Relaxed structures: Si/Si0.75Ge0.25 on Si0.25Ge0.75(001)

Each layer is strained to the substrate's lattice, and an alloy is one quasirandom cell.

A superlattice of the two layers (Ge11Si85), relaxed in r2SCAN:
96
Lattice="7.9139 0 0 0 7.9139 0 0 0 32.0939" pbc="T T T"
Si 3.951 3.955 0.643
Si 3.946 0.001 0.653
Si 0.006 3.976 0.665
Si 0.011 7.893 0.674
Si 1.983 0.001 1.996
Si 1.982 3.955 1.986
Si 5.932 3.961 1.973
Si 5.931 7.909 1.974
Si 1.979 1.98 3.316
Si 5.935 1.978 3.301
Si 1.982 5.933 3.315
Si 5.932 5.935 3.309
Si 3.96 1.979 4.638
Si 7.911 1.979 4.636
Si 3.958 5.935 4.642
Si 7.913 5.934 4.636
Si 3.958 0.001 5.966
Si 7.913 0 5.963
Si 3.958 3.956 5.967
Si 7.912 3.957 5.965
Si 1.978 0 7.292
Si 5.936 0 7.293
Si 1.978 3.957 7.292
Si 5.936 3.957 7.293
Si 1.978 1.979 8.62
Si 5.935 1.979 8.62
Si 1.978 5.935 8.62
Si 5.935 5.935 8.619
Si 3.957 1.979 9.947
Si 7.913 1.979 9.946
Si 3.958 5.935 9.947
Si 7.913 5.935 9.946
Si 3.959 0 11.273
Si 7.911 0 11.271
Si 3.957 3.958 11.276
Si 7.913 3.957 11.274
Si 5.936 0.001 12.604
Si 1.977 3.959 12.601
Si 5.937 3.957 12.605
Si 1.977 7.913 12.591
Si 1.977 1.973 13.916
Si 5.936 1.979 13.935
Si 1.975 5.942 13.923
Si 5.938 5.936 13.932
Si 3.947 1.976 15.249
Si 3.952 5.939 15.247
Si 0.009 1.974 15.255
Si 0.004 5.941 15.262
Si 0.003 0.005 16.6
Si 0.029 3.954 16.571
Si 3.927 3.959 16.56
Si 3.953 7.913 16.58
Si 5.924 0.019 17.911
Ge 5.93 3.937 17.9
Si 1.983 3.961 17.924
Si 1.989 7.911 17.925
Si 2.008 1.977 19.243
Si 5.904 1.958 19.262
Si 1.984 5.938 19.267
Ge 5.929 5.958 19.296
Ge 0.002 1.968 20.585
Si 3.953 1.996 20.608
Si 0.032 5.943 20.617
Si 3.923 5.918 20.639
Ge 3.953 0.008 21.992
Si 3.932 3.95 21.964
Ge 0.027 3.974 21.983
Ge 0.004 7.893 22.016
Si 2.008 3.931 23.343
Si 1.984 0.025 23.367
Ge 5.905 3.961 23.361
Si 5.93 7.911 23.384
Si 1.983 1.978 24.694
Si 5.932 1.958 24.721
Ge 1.989 5.936 24.701
Si 5.928 5.957 24.73
Si 0.011 1.976 26.032
Si 3.947 1.971 26.039
Si 3.976 5.943 26.069
Si 7.898 5.939 26.06
Si 0.005 0.009 27.386
Si 3.952 0.005 27.388
Si 0.024 3.95 27.362
Si 3.934 3.953 27.359
Si 5.932 0.027 28.705
Ge 5.933 3.929 28.703
Si 1.982 3.96 28.715
Si 1.983 7.911 28.725
Si 2.003 1.979 30.041
Si 5.911 1.953 30.07
Si 1.978 5.935 30.064
Ge 5.936 5.962 30.085
Ge 0.007 1.972 31.406
Si 3.95 1.975 31.404
Si 0.03 5.939 31.426
Si 3.927 5.938 31.424
